Relaxed structures from a DFT study of Ta(NH)Cl adsorbed on N-terminated ε-TaN(10-11)

They can include metastable forms and reference structures, such as a clean host or a free molecule. Learned potentials proposed many of the starting structures, and made any amorphous part.

A slab (ClHN49Ta49), relaxed in rev-vdW-DF2 with the first 56 atoms held:
100
Lattice="10.7408 0 0 0 10.4199 0 0 0 25" pbc="T T F"
N 3.712 1.023 6
N 9.083 3.628 6
N 3.712 6.233 6
N 9.083 8.838 6
Ta 5.541 0 6.553
Ta 0.17 2.605 6.553
Ta 5.541 5.21 6.553
Ta 0.17 7.815 6.553
Ta 2.224 0 6.961
N 7.594 0.559 6.961
Ta 7.594 2.605 6.961
N 2.224 3.164 6.961
Ta 2.224 5.21 6.961
N 7.594 5.769 6.961
Ta 7.594 7.815 6.961
N 2.224 8.374 6.961
Ta 9.648 0 7.369
Ta 4.277 2.605 7.369
Ta 9.648 5.21 7.369
Ta 4.277 7.815 7.369
N 0.735 1.023 7.922
N 6.106 3.628 7.922
N 0.735 6.233 7.922
N 6.106 8.838 7.922
N 5.292 1.023 8.447
N 10.662 3.628 8.447
N 5.292 6.233 8.447
N 10.662 8.838 8.447
Ta 7.12 0 9
Ta 1.75 2.605 9
Ta 7.12 5.21 9
Ta 1.75 7.815 9
Ta 3.803 0 9.408
N 9.174 0.559 9.408
Ta 9.174 2.605 9.408
N 3.803 3.164 9.408
Ta 3.803 5.21 9.408
N 9.174 5.769 9.408
Ta 9.174 7.815 9.408
N 3.803 8.374 9.408
Ta 0.486 0 9.816
Ta 5.857 2.605 9.816
Ta 0.486 5.21 9.816
Ta 5.857 7.815 9.816
N 2.315 1.023 10.369
N 7.685 3.628 10.369
N 2.315 6.233 10.369
N 7.685 8.838 10.369
N 6.872 1.023 10.894
N 1.501 3.628 10.894
N 6.872 6.233 10.894
N 1.501 8.838 10.894
Ta 8.7 0 11.447
Ta 3.33 2.605 11.447
Ta 8.7 5.21 11.447
Ta 3.33 7.815 11.447
N 0.008 5.758 11.842
N 5.391 8.377 11.833
N 0.013 0.545 11.863
Ta 0.026 2.581 11.851
N 5.386 3.168 11.86
Ta 5.401 5.205 11.873
Ta 0.014 7.803 11.852
Ta 5.389 10.415 11.859
Ta 2.066 0.005 12.269
Ta 7.439 2.603 12.273
Ta 2.061 5.202 12.263
Ta 7.439 7.801 12.268
N 3.902 1.026 12.805
N 9.279 3.612 12.785
N 3.882 6.229 12.787
N 9.27 8.844 12.788
N 8.404 0.994 13.35
N 3.053 3.619 13.349
N 8.436 6.185 13.341
N 3.033 8.826 13.33
Ta 4.976 2.639 13.94
Ta 10.36 5.193 13.907
Ta 4.903 7.852 13.859
Ta 10.35 10.408 13.941
Ta 6.865 0.004 14.321
N 1.634 0.579 14.327
Ta 1.509 2.595 14.274
N 7.014 3.207 14.335
N 1.628 5.764 14.334
Ta 1.501 7.783 14.258
N 6.974 8.374 14.289
Ta 6.931 5.199 14.372
Ta 3.736 0.038 14.608
Ta 9.103 2.629 14.594
Ta 3.704 5.282 14.594
Ta 9.113 7.771 14.667
N 5.377 1.025 15.155
N 0.013 3.58 15.158
N 0.021 8.752 15.157
N 5.334 6.289 15.334
N 8.045 6.672 16.127
Ta 6.35 7.752 16.213
H 8.445 6.15 16.912
Cl 5.613 8.442 18.287

A slab (ClHN49Ta49), relaxed in rev-vdW-DF2 with the first 56 atoms held:
100
Lattice="10.7408 0 0 0 10.4199 0 0 0 25" pbc="T T F"
N 3.712 1.023 6
N 9.083 3.628 6
N 3.712 6.233 6
N 9.083 8.838 6
Ta 5.541 0 6.553
Ta 0.17 2.605 6.553
Ta 5.541 5.21 6.553
Ta 0.17 7.815 6.553
Ta 2.224 0 6.961
N 7.594 0.559 6.961
Ta 7.594 2.605 6.961
N 2.224 3.164 6.961
Ta 2.224 5.21 6.961
N 7.594 5.769 6.961
Ta 7.594 7.815 6.961
N 2.224 8.374 6.961
Ta 9.648 0 7.369
Ta 4.277 2.605 7.369
Ta 9.648 5.21 7.369
Ta 4.277 7.815 7.369
N 0.735 1.023 7.922
N 6.106 3.628 7.922
N 0.735 6.233 7.922
N 6.106 8.838 7.922
N 5.292 1.023 8.447
N 10.662 3.628 8.447
N 5.292 6.233 8.447
N 10.662 8.838 8.447
Ta 7.12 0 9
Ta 1.75 2.605 9
Ta 7.12 5.21 9
Ta 1.75 7.815 9
Ta 3.803 0 9.408
N 9.174 0.559 9.408
Ta 9.174 2.605 9.408
N 3.803 3.164 9.408
Ta 3.803 5.21 9.408
N 9.174 5.769 9.408
Ta 9.174 7.815 9.408
N 3.803 8.374 9.408
Ta 0.486 0 9.816
Ta 5.857 2.605 9.816
Ta 0.486 5.21 9.816
Ta 5.857 7.815 9.816
N 2.315 1.023 10.369
N 7.685 3.628 10.369
N 2.315 6.233 10.369
N 7.685 8.838 10.369
N 6.872 1.023 10.894
N 1.501 3.628 10.894
N 6.872 6.233 10.894
N 1.501 8.838 10.894
Ta 8.7 0 11.447
Ta 3.33 2.605 11.447
Ta 8.7 5.21 11.447
Ta 3.33 7.815 11.447
Ta 0.016 2.596 11.846
Ta 0.024 7.807 11.848
N 5.39 8.389 11.802
Ta 5.38 0.002 11.863
N 0.016 0.556 11.86
N 5.382 3.157 11.87
Ta 5.395 5.197 11.867
N 0.008 5.767 11.853
Ta 2.076 0.01 12.278
Ta 7.431 2.604 12.268
Ta 2.066 5.202 12.261
Ta 7.454 7.803 12.256
N 3.888 1.027 12.827
N 9.265 3.623 12.789
N 3.905 6.227 12.805
N 9.294 8.836 12.792
N 8.409 1.001 13.343
N 8.395 6.187 13.349
N 3.054 8.797 13.312
N 3.047 3.604 13.38
Ta 5.019 7.833 13.831
Ta 10.363 0.009 13.95
Ta 4.976 2.579 13.948
Ta 10.322 5.236 13.92
N 1.613 0.621 14.295
Ta 1.471 2.613 14.257
N 6.981 3.216 14.318
Ta 6.822 5.233 14.312
N 1.592 5.79 14.28
N 7.043 8.396 14.295
Ta 6.868 10.406 14.268
Ta 1.589 7.806 14.42
Ta 9.08 2.653 14.597
Ta 9.123 7.85 14.599
Ta 3.613 5.338 14.652
Ta 3.707 10.269 14.691
N 5.36 0.925 15.159
N 10.723 3.592 15.155
N 10.723 8.807 15.194
N 5.372 6.336 15.325
N 2.72 8.948 16.07
Ta 4.096 7.511 16.437
H 2.051 9.29 16.775
Cl 4.624 7.154 18.665

A slab (ClHN49Ta49), relaxed in rev-vdW-DF2 with the first 56 atoms held:
100
Lattice="10.7408 0 0 0 10.4199 0 0 0 25" pbc="T T F"
N 3.712 1.023 6
N 9.083 3.628 6
N 3.712 6.233 6
N 9.083 8.838 6
Ta 5.541 0 6.553
Ta 0.17 2.605 6.553
Ta 5.541 5.21 6.553
Ta 0.17 7.815 6.553
Ta 2.224 0 6.961
N 7.594 0.559 6.961
Ta 7.594 2.605 6.961
N 2.224 3.164 6.961
Ta 2.224 5.21 6.961
N 7.594 5.769 6.961
Ta 7.594 7.815 6.961
N 2.224 8.374 6.961
Ta 9.648 0 7.369
Ta 4.277 2.605 7.369
Ta 9.648 5.21 7.369
Ta 4.277 7.815 7.369
N 0.735 1.023 7.922
N 6.106 3.628 7.922
N 0.735 6.233 7.922
N 6.106 8.838 7.922
N 5.292 1.023 8.447
N 10.662 3.628 8.447
N 5.292 6.233 8.447
N 10.662 8.838 8.447
Ta 7.12 0 9
Ta 1.75 2.605 9
Ta 7.12 5.21 9
Ta 1.75 7.815 9
Ta 3.803 0 9.408
N 9.174 0.559 9.408
Ta 9.174 2.605 9.408
N 3.803 3.164 9.408
Ta 3.803 5.21 9.408
N 9.174 5.769 9.408
Ta 9.174 7.815 9.408
N 3.803 8.374 9.408
Ta 0.486 0 9.816
Ta 5.857 2.605 9.816
Ta 0.486 5.21 9.816
Ta 5.857 7.815 9.816
N 2.315 1.023 10.369
N 7.685 3.628 10.369
N 2.315 6.233 10.369
N 7.685 8.838 10.369
N 6.872 1.023 10.894
N 1.501 3.628 10.894
N 6.872 6.233 10.894
N 1.501 8.838 10.894
Ta 8.7 0 11.447
Ta 3.33 2.605 11.447
Ta 8.7 5.21 11.447
Ta 3.33 7.815 11.447
N 5.378 3.153 11.842
N 0.02 5.771 11.833
N 0.016 0.563 11.86
Ta 0.03 2.599 11.873
Ta 5.385 5.198 11.852
Ta 0.019 7.809 11.859
N 5.384 8.36 11.863
Ta 5.396 10.396 11.851
Ta 7.431 2.597 12.263
Ta 2.068 5.196 12.269
Ta 7.437 7.82 12.269
Ta 2.068 10.418 12.273
N 3.908 1.008 12.785
N 9.253 3.623 12.787
N 3.899 6.239 12.788
N 9.272 8.841 12.805
N 8.423 1.014 13.349
N 3.065 3.58 13.341
N 8.403 6.221 13.33
N 3.034 8.809 13.349
Ta 10.347 0.034 13.94
Ta 4.989 2.588 13.907
Ta 10.273 5.247 13.859
Ta 4.979 7.803 13.941
N 1.643 0.602 14.335
N 6.998 3.159 14.334
Ta 6.871 5.178 14.258
N 1.604 5.769 14.29
Ta 1.495 7.819 14.32
N 7.004 8.394 14.327
Ta 6.879 10.41 14.274
Ta 1.561 2.594 14.372
Ta 3.732 0.025 14.594
Ta 9.074 2.676 14.594
Ta 9.107 7.853 14.608
Ta 3.742 5.166 14.667
N 5.383 0.975 15.158
N 5.392 6.147 15.157
N 0.006 8.839 15.155
N 10.705 3.682 15.334
N 2.675 4.066 16.128
Ta 0.979 5.145 16.213
H 3.074 3.543 16.912
Cl 0.227 5.832 18.284

A slab (ClHN49Ta49), relaxed in rev-vdW-DF2 with the first 56 atoms held:
100
Lattice="10.7408 0 0 0 10.4199 0 0 0 25" pbc="T T F"
N 3.712 1.023 6
N 9.083 3.628 6
N 3.712 6.233 6
N 9.083 8.838 6
Ta 5.541 0 6.553
Ta 0.17 2.605 6.553
Ta 5.541 5.21 6.553
Ta 0.17 7.815 6.553
Ta 2.224 0 6.961
N 7.594 0.559 6.961
Ta 7.594 2.605 6.961
N 2.224 3.164 6.961
Ta 2.224 5.21 6.961
N 7.594 5.769 6.961
Ta 7.594 7.815 6.961
N 2.224 8.374 6.961
Ta 9.648 0 7.369
Ta 4.277 2.605 7.369
Ta 9.648 5.21 7.369
Ta 4.277 7.815 7.369
N 0.735 1.023 7.922
N 6.106 3.628 7.922
N 0.735 6.233 7.922
N 6.106 8.838 7.922
N 5.292 1.023 8.447
N 10.662 3.628 8.447
N 5.292 6.233 8.447
N 10.662 8.838 8.447
Ta 7.12 0 9
Ta 1.75 2.605 9
Ta 7.12 5.21 9
Ta 1.75 7.815 9
Ta 3.803 0 9.408
N 9.174 0.559 9.408
Ta 9.174 2.605 9.408
N 3.803 3.164 9.408
Ta 3.803 5.21 9.408
N 9.174 5.769 9.408
Ta 9.174 7.815 9.408
N 3.803 8.374 9.408
Ta 0.486 0 9.816
Ta 5.857 2.605 9.816
Ta 0.486 5.21 9.816
Ta 5.857 7.815 9.816
N 2.315 1.023 10.369
N 7.685 3.628 10.369
N 2.315 6.233 10.369
N 7.685 8.838 10.369
N 6.872 1.023 10.894
N 1.501 3.628 10.894
N 6.872 6.233 10.894
N 1.501 8.838 10.894
Ta 8.7 0 11.447
Ta 3.33 2.605 11.447
Ta 8.7 5.21 11.447
Ta 3.33 7.815 11.447
N 0.004 5.773 11.841
Ta 5.403 10.391 11.85
N 0.018 0.554 11.853
Ta 0.029 2.595 11.862
N 5.382 3.164 11.854
Ta 5.375 5.207 11.862
Ta 0.018 7.81 11.852
N 5.391 8.352 11.868
Ta 2.082 0.004 12.261
Ta 7.434 2.603 12.268
Ta 2.058 5.196 12.262
Ta 7.449 7.817 12.28
N 3.928 1.01 12.785
N 9.263 3.618 12.788
N 3.874 6.234 12.81
N 9.275 8.834 12.806
N 8.426 1.009 13.339
N 3.074 3.595 13.343
N 3.06 8.824 13.323
N 8.387 6.202 13.371
Ta 10.355 0.027 13.926
Ta 4.991 2.584 13.929
Ta 10.269 5.204 13.871
Ta 4.979 7.79 13.945
N 1.673 0.59 14.318
Ta 1.547 2.591 14.283
N 7.005 3.17 14.336
Ta 6.823 5.18 14.276
N 1.541 5.809 14.257
Ta 1.53 7.852 14.266
N 7.016 8.392 14.334
Ta 6.894 10.403 14.274
Ta 3.74 0.03 14.596
Ta 9.115 2.624 14.594
Ta 3.631 5.189 14.695
Ta 9.114 7.851 14.657
N 0.062 8.855 15.119
N 5.393 0.957 15.16
N 5.338 6.142 15.169
N 0.038 3.61 15.336
N 10.103 6.252 15.777
Ta 1.104 5.056 16.221
H 9.388 5.843 16.407
Cl 1.511 4.767 18.469

A slab (ClHN49Ta49), relaxed in rev-vdW-DF2 with the first 56 atoms held:
100
Lattice="10.7408 0 0 0 10.4199 0 0 0 25" pbc="T T F"
N 3.712 1.023 6
N 9.083 3.628 6
N 3.712 6.233 6
N 9.083 8.838 6
Ta 5.541 0 6.553
Ta 0.17 2.605 6.553
Ta 5.541 5.21 6.553
Ta 0.17 7.815 6.553
Ta 2.224 0 6.961
N 7.594 0.559 6.961
Ta 7.594 2.605 6.961
N 2.224 3.164 6.961
Ta 2.224 5.21 6.961
N 7.594 5.769 6.961
Ta 7.594 7.815 6.961
N 2.224 8.374 6.961
Ta 9.648 0 7.369
Ta 4.277 2.605 7.369
Ta 9.648 5.21 7.369
Ta 4.277 7.815 7.369
N 0.735 1.023 7.922
N 6.106 3.628 7.922
N 0.735 6.233 7.922
N 6.106 8.838 7.922
N 5.292 1.023 8.447
N 10.662 3.628 8.447
N 5.292 6.233 8.447
N 10.662 8.838 8.447
Ta 7.12 0 9
Ta 1.75 2.605 9
Ta 7.12 5.21 9
Ta 1.75 7.815 9
Ta 3.803 0 9.408
N 9.174 0.559 9.408
Ta 9.174 2.605 9.408
N 3.803 3.164 9.408
Ta 3.803 5.21 9.408
N 9.174 5.769 9.408
Ta 9.174 7.815 9.408
N 3.803 8.374 9.408
Ta 0.486 0 9.816
Ta 5.857 2.605 9.816
Ta 0.486 5.21 9.816
Ta 5.857 7.815 9.816
N 2.315 1.023 10.369
N 7.685 3.628 10.369
N 2.315 6.233 10.369
N 7.685 8.838 10.369
N 6.872 1.023 10.894
N 1.501 3.628 10.894
N 6.872 6.233 10.894
N 1.501 8.838 10.894
Ta 8.7 0 11.447
Ta 3.33 2.605 11.447
Ta 8.7 5.21 11.447
Ta 3.33 7.815 11.447
N 0.019 0.574 11.801
Ta 5.386 5.201 11.846
Ta 5.394 10.412 11.848
Ta 0.009 2.607 11.863
N 5.386 3.161 11.86
N 0.011 5.762 11.87
Ta 0.025 7.802 11.867
N 5.379 8.372 11.853
Ta 7.446 2.615 12.278
Ta 2.061 5.209 12.268
Ta 7.436 7.807 12.261
Ta 2.084 10.408 12.256
N 3.924 1.021 12.792
N 9.259 3.632 12.827
N 3.894 6.228 12.789
N 9.275 8.832 12.805
N 8.424 0.982 13.312
N 3.038 3.606 13.343
N 3.024 8.792 13.349
N 8.417 6.209 13.38
Ta 10.389 0.019 13.83
Ta 10.347 5.183 13.948
Ta 4.952 7.841 13.92
Ta 4.993 2.614 13.95
N 1.673 0.581 14.296
Ta 1.498 2.591 14.268
N 6.984 3.226 14.296
Ta 6.841 5.218 14.257
N 1.611 5.821 14.319
Ta 1.452 7.838 14.312
N 6.962 8.395 14.281
Ta 6.96 10.411 14.421
Ta 3.753 0.035 14.6
Ta 3.71 5.258 14.597
Ta 9.078 2.454 14.691
Ta 8.983 7.942 14.653
N 5.353 0.993 15.194
N 10.73 3.53 15.159
N 5.353 6.197 15.155
N 0.002 8.94 15.324
N 8.091 1.132 16.071
Ta 9.469 10.115 16.437
H 7.421 1.475 16.774
Cl 10.03 9.751 18.655
